Relaxed surfaces of CdMg3S4 (Cmmm)

Miller indices refer to the conventional cell with roughly a = 10.5 Å, b = 7.4 Å, c = 3.7 Å. A slab's termination, or an adsorbate's site, needn't be the most stable one. Unless it was free, the lattice is the bulk crystal's, which may come from another functional.

A (100) slab (3 Cd, 9 Mg and 12 S atoms), relaxed in r2SCAN+rVV10 with the first 8 atoms held:
24
Lattice="3.7189 0 0 0 7.4401 0 0 0 27.5794" pbc="T T F"
S 0 0 12.542
Mg 1.859 1.86 12.497
S 0 3.72 12.452
Mg 1.859 5.58 12.497
Mg 0 0 15.128
S 1.859 1.796 15.128
Cd 0 3.72 15.128
S 1.859 5.644 15.128
S 0 0 7.128
S 0 3.72 7.2
Mg 1.859 1.871 7.387
Mg 1.859 5.569 7.387
Cd 0 0 9.813
Mg 0 3.72 9.821
S 1.859 1.931 9.898
S 1.859 5.509 9.898
S 0 0 17.705
Mg 1.859 1.854 17.802
S 0 3.72 17.787
Mg 1.859 5.586 17.802
Cd 0 0 20.344
Mg 0 3.72 20.274
S 1.859 1.916 20.45
S 1.859 5.524 20.45

A (021) slab (4 Cd, 12 Mg and 16 S atoms), relaxed in r2SCAN+rVV10:
32
Lattice="7.44 0 0 -0.0021 7.44 0 0 0 22.3607" pbc="T T F"
S 1.833 1.833 7.066
S 5.611 1.834 7.217
S 1.832 5.612 7.217
S 5.61 5.612 7.158
Cd 3.725 3.726 7.29
Mg 7.436 3.729 7.395
Mg 3.727 7.437 7.395
Mg 7.436 7.438 7.372
Cd 1.863 1.863 9.754
Mg 5.579 1.865 9.819
Mg 1.863 5.579 9.819
Mg 5.578 5.58 9.787
S 3.753 3.754 9.935
S 7.405 3.757 9.902
S 3.755 7.407 9.902
S 7.407 7.409 9.873
S 5.549 5.55 12.425
Mg 3.725 0 12.541
S 1.895 1.895 12.488
S 5.546 1.898 12.459
Mg -0.001 3.725 12.541
S 1.896 5.547 12.459
Cd 0.001 0.001 12.607
Mg 3.724 3.725 12.574
Mg 1.865 1.866 14.989
Mg 5.574 1.867 14.966
Mg 1.866 5.575 14.966
S 3.692 0.03 15.144
S 0.029 3.692 15.144
Cd 5.576 5.578 15.071
S 3.691 3.692 15.203
S 0.031 0.031 15.295
